Relaxed point defects in CaRh3As2 (C2/m)

Each is one defect in a periodic cell, named by the atoms that it adds and removes. Nearby atoms may have rearranged, and its site needn't be the most stable one. Unless it was free, the lattice is the bulk crystal's, which may come from another functional.

One Ca vacancy (As18Ca8Rh27), relaxed in r2SCAN:
53
Lattice="8.1048 5.9554 0.0094 -16.2097 0 -0.0187 13.2475 0 9.4227" pbc="T T T"
Rh -11.15 0 0.343
Rh -3.052 2.006 0.342
Rh 5.053 3.949 0.352
As -13.456 0 1.221
As -5.356 2.006 1.213
As 2.748 3.949 1.222
Rh -6.696 0 1.948
As -9.398 0 2.028
As -1.306 1.988 2.034
Rh 1.388 1.982 1.994
Rh -6.716 3.973 1.985
As 6.799 3.968 2.043
Ca -3.497 0 2.812
Ca 4.626 1.981 2.823
Ca -3.479 3.974 2.814
Rh -0.358 0 3.026
Rh -8.455 1.985 3.024
Rh -0.35 3.971 3.034
Rh 2.347 0 3.731
Rh -5.789 2.002 3.727
Rh 2.316 3.954 3.736
As -7.211 0 4.28
As 0.861 1.909 4.344
As 8.966 4.047 4.354
Rh 6.628 0 4.718
Rh -1.519 1.999 4.663
Rh 6.586 3.957 4.672
As 4.258 0 5.132
As -3.875 2.007 5.11
As 4.23 3.948 5.119
Rh -5.292 0 5.671
Rh 2.807 1.979 5.683
Rh 10.912 3.976 5.692
Rh -2.606 0 6.34
Rh 5.503 2.001 6.387
Rh 13.607 3.954 6.396
Ca 8.631 1.998 6.592
Ca 0.526 3.957 6.583
As -1.604 1.944 7.31
As 6.501 4.011 7.319
As 6.442 0 7.368
Rh 3.741 3.968 7.449
Rh 3.762 0 7.467
Rh 11.846 1.987 7.458
As 10.495 0 8.198
As 2.358 1.957 8.153
As 10.463 3.998 8.162
Rh 8.193 0 9.057
Rh 0.075 1.988 9.057
Rh 8.18 3.968 9.067
Ca -2.944 0 9.39
Ca 5.138 2.004 9.402
Ca 13.243 3.952 9.411
